Relaxed crystal structures

CaFe2B2 (I4/mmm), relaxed in r2SCAN:
{"group": "I4/mmm", "cell": {"a": 3.636, "c": 9.886}, "sites": [["Ca", "2a", 0, 0, 0], ["Fe", "4d", 0, 0.5, 0.25], ["B", "4e", 0, 0, 0.3256]]}

MnFeB (Fmmm), relaxed in r2SCAN:
{"group": "Fmmm", "cell": {"a": 7.26, "b": 7.253, "c": 4.247}, "sites": [["Fe", "8g", 0.1656, 0, 0], ["Mn", "8h", 0, 0.333, 0], ["B", "8f", 0.25, 0.25, 0.25]]}

Re2FeB (Cmcm), relaxed in r2SCAN:
{"group": "Cmcm", "cell": {"a": 2.935, "b": 9.109, "c": 6.979}, "sites": [["Re", "8f", 0, 0.1353, 0.06], ["Fe", "4c", 0, 0.4283, 0.25], ["B", "4c", 0, 0.7511, 0.25]]}

Mo5FeB2 (I4/mcm), relaxed in r2SCAN:
{"group": "I4/mcm", "cell": {"a": 6.008, "c": 11.139}, "sites": [["Mo", "16l", 0.1672, 0.6672, 0.14], ["Mo", "4c", 0, 0, 0], ["Fe", "4a", 0, 0, 0.25], ["B", "8h", 0.3816, 0.8816, 0]]}

Nb5FeB2 (I4/mcm), relaxed in r2SCAN:
{"group": "I4/mcm", "cell": {"a": 6.191, "c": 11.82}, "sites": [["Nb", "16l", 0.1764, 0.6764, 0.1364], ["Nb", "4c", 0, 0, 0], ["Fe", "4a", 0, 0, 0.25], ["B", "8h", 0.3912, 0.8912, 0]]}

Nb4MoFeB2 (I4/mcm), relaxed in r2SCAN:
{"group": "I4/mcm", "cell": {"a": 6.119, "c": 11.82}, "sites": [["Nb", "16l", 0.1765, 0.6765, 0.1361], ["Mo", "4c", 0, 0, 0], ["Fe", "4a", 0, 0, 0.25], ["B", "8h", 0.3888, 0.8888, 0]]}

Mo2FeB2 (Pbam), relaxed in r2SCAN:
{"group": "Pbam", "cell": {"a": 11.688, "b": 5.775, "c": 3.134}, "sites": [["Mo", "4g", 0.036, 0.2591, 0], ["Mo", "4g", 0.2843, 0.1092, 0], ["Fe", "4h", 0.1235, 0.9336, 0.5], ["B", "4h", 0.1807, 0.3193, 0.5], ["B", "4h", 0.0746, 0.5472, 0.5]]}

Nb2FeB2 (Pbam), relaxed in r2SCAN:
{"group": "Pbam", "cell": {"a": 11.933, "b": 5.915, "c": 3.256}, "sites": [["Nb", "4g", 0.034, 0.2527, 0], ["Nb", "4g", 0.2835, 0.1118, 0], ["Fe", "4h", 0.1278, 0.9303, 0.5], ["B", "4h", 0.1768, 0.3209, 0.5], ["B", "4h", 0.0728, 0.5414, 0.5]]}

Mo2FeB (Cmcm), relaxed in r2SCAN:
{"group": "Cmcm", "cell": {"a": 3.091, "b": 8.872, "c": 7.24}, "sites": [["Mo", "8f", 0, 0.1387, 0.0575], ["Fe", "4c", 0, 0.4315, 0.25], ["B", "4c", 0, 0.7473, 0.25]]}

Mo2FeB (Cmcm), relaxed in PBE:
{"group": "Cmcm", "cell": {"a": 2.794, "b": 9.525, "c": 7.163}, "sites": [["Mo", "8f", 0, 0.129, 0.0579], ["Fe", "4c", 0, 0.424, 0.25], ["B", "4c", 0, 0.7625, 0.25]]}

MoFe2B4 (Immm), relaxed in PBE:
{"group": "Immm", "cell": {"a": 3.105, "b": 12.613, "c": 2.972}, "sites": [["Mo", "2c", 0.5, 0.5, 0], ["Fe", "4g", 0, 0.1837, 0], ["B", "4g", 0, 0.3481, 0], ["B", "4h", 0, 0.4259, 0.5]]}
